Relaxed crystal structures

SrO2 (I4/mmm), relaxed in PBE0:
{"group": "I4/mmm", "cell": {"a": 3.537, "c": 6.688}, "sites": [["Sr", "2a", 0, 0, 0], ["O", "4e", 0, 0, 0.3904]]}

Sr2Ta2O7 (Fd-3m), relaxed in PBE0:
{"group": "Fd-3m", "origin": 2, "cell": {"a": 10.629}, "sites": [["Sr", "16d", 0.5, 0.5, 0.5], ["Ta", "16c", 0, 0, 0], ["O", "48f", 0.3119, 0.125, 0.125], ["O", "8b", 0.375, 0.375, 0.375]]}

Sr2ZrGeO6 (Fm-3m), relaxed in PBE0:
{"group": "Fm-3m", "cell": {"a": 7.91}, "sites": [["Sr", "8c", 0.25, 0.25, 0.25], ["Zr", "4a", 0, 0, 0], ["Ge", "4b", 0.5, 0.5, 0.5], ["O", "24e", 0.2608, 0, 0]]}

Sr2GaNbO6 (Fm-3m), relaxed in PBE0:
{"group": "Fm-3m", "cell": {"a": 7.878}, "sites": [["Sr", "8c", 0.25, 0.25, 0.25], ["Nb", "4a", 0, 0, 0], ["Ga", "4b", 0.5, 0.5, 0.5], ["O", "24e", 0.2495, 0, 0]]}

Sr8Zr3TiGe4O24 (Pm-3m), relaxed in r2SCAN:
{"group": "Pm-3m", "cell": {"a": 7.874}, "sites": [["Sr", "8g", 0.246, 0.246, 0.246], ["Ti", "1a", 0, 0, 0], ["Zr", "3c", 0, 0.5, 0.5], ["Ge", "3d", 0.5, 0, 0], ["Ge", "1b", 0.5, 0.5, 0.5], ["O", "6e", 0.2514, 0, 0], ["O", "6f", 0.2603, 0.5, 0.5], ["O", "12h", 0.2374, 0.5, 0]]}

Sr8Zr3TiGe4O24 (Pm-3m), relaxed in PBE0:
{"group": "Pm-3m", "cell": {"a": 7.857}, "sites": [["Sr", "8g", 0.2459, 0.2459, 0.2459], ["Ti", "1a", 0, 0, 0], ["Zr", "3c", 0, 0.5, 0.5], ["Ge", "3d", 0.5, 0, 0], ["Ge", "1b", 0.5, 0.5, 0.5], ["O", "6e", 0.2508, 0, 0], ["O", "6f", 0.26, 0.5, 0.5], ["O", "12h", 0.2376, 0.5, 0]]}

BaSr7Ga4Nb4O24 (P-43m), relaxed in PBE0:
{"group": "P-43m", "cell": {"a": 7.898}, "sites": [["Ba", "1a", 0, 0, 0], ["Sr", "1b", 0.5, 0.5, 0.5], ["Sr", "3c", 0, 0.5, 0.5], ["Sr", "3d", 0.5, 0, 0], ["Nb", "4e", 0.2517, 0.2517, 0.2517], ["Ga", "4e", 0.7497, 0.7497, 0.7497], ["O", "12i", 0.2529, 0.2529, 0.0011], ["O", "12i", 0.2511, 0.2511, 0.4997]]}

BaSr7Ga4Nb4O24 (P-4), relaxed in PBE0:
{"group": "P-4", "cell": {"a": 5.576, "c": 15.828}, "sites": [["Ba", "1a", 0, 0, 0], ["Sr", "1b", 0, 0, 0.5], ["Sr", "1c", 0.5, 0.5, 0], ["Sr", "1d", 0.5, 0.5, 0.5], ["Sr", "2e", 0, 0, 0.2514], ["Sr", "2f", 0.5, 0.5, 0.2502], ["Nb", "2g", 0, 0.5, 0.1271], ["Nb", "2g", 0, 0.5, 0.6246], ["Ga", "2g", 0, 0.5, 0.3757], ["Ga", "2g", 0, 0.5, 0.8738], ["O", "2g", 0, 0.5, 0.0012], ["O", "2g", 0, 0.5, 0.251], ["O", "2g", 0, 0.5, 0.5002], ["O", "2g", 0, 0.5, 0.7486], ["O", "4h", 0.263, 0.7358, 0.1266], ["O", "4h", 0.7606, 0.7592, 0.1281], ["O", "4h", 0.2748, 0.7231, 0.6245], ["O", "4h", 0.7771, 0.7751, 0.6246]]}

BaSr7Ga4Nb4O24 (P3m1), relaxed in PBE0:
{"group": "P3m1", "cell": {"a": 5.622, "c": 18.473}, "sites": [["Ba", "1b", "1/3", "2/3", 0.0006], ["Sr", "1c", "2/3", "1/3", 0.1068], ["Sr", "1a", 0, 0, 0.2479], ["Sr", "1b", "1/3", "2/3", 0.3845], ["Sr", "1c", "2/3", "1/3", 0.501], ["Sr", "1b", "1/3", "2/3", 0.6054], ["Sr", "1a", 0, 0, 0.7474], ["Sr", "1c", "2/3", "1/3", 0.881], ["Ga", "1a", 0, 0, 0.0744], ["Nb", "1b", "1/3", "2/3", 0.1932], ["Ga", "1c", "2/3", "1/3", 0.3099], ["Nb", "1a", 0, 0, 0.4292], ["Ga", "1a", 0, 0, 0.5739], ["Nb", "1c", "2/3", "1/3", 0.691], ["Ga", "1b", "1/3", "2/3", 0.8079], ["Nb", "1a", 0, 0, 0.9283], ["O", "3d", 0.8434, 0.1566, -0.0012], ["O", "3d", 0.1671, 0.8329, 0.1292], ["O", "3d", 0.4984, 0.5016, 0.2518], ["O", "3d", 0.8321, 0.1679, 0.3733], ["O", "3d", 0.1573, 0.8427, 0.4993], ["O", "3d", 0.8316, 0.1684, 0.6268], ["O", "3d", 0.5018, 0.4982, 0.7501], ["O", "3d", 0.1667, 0.8333, 0.8709]]}
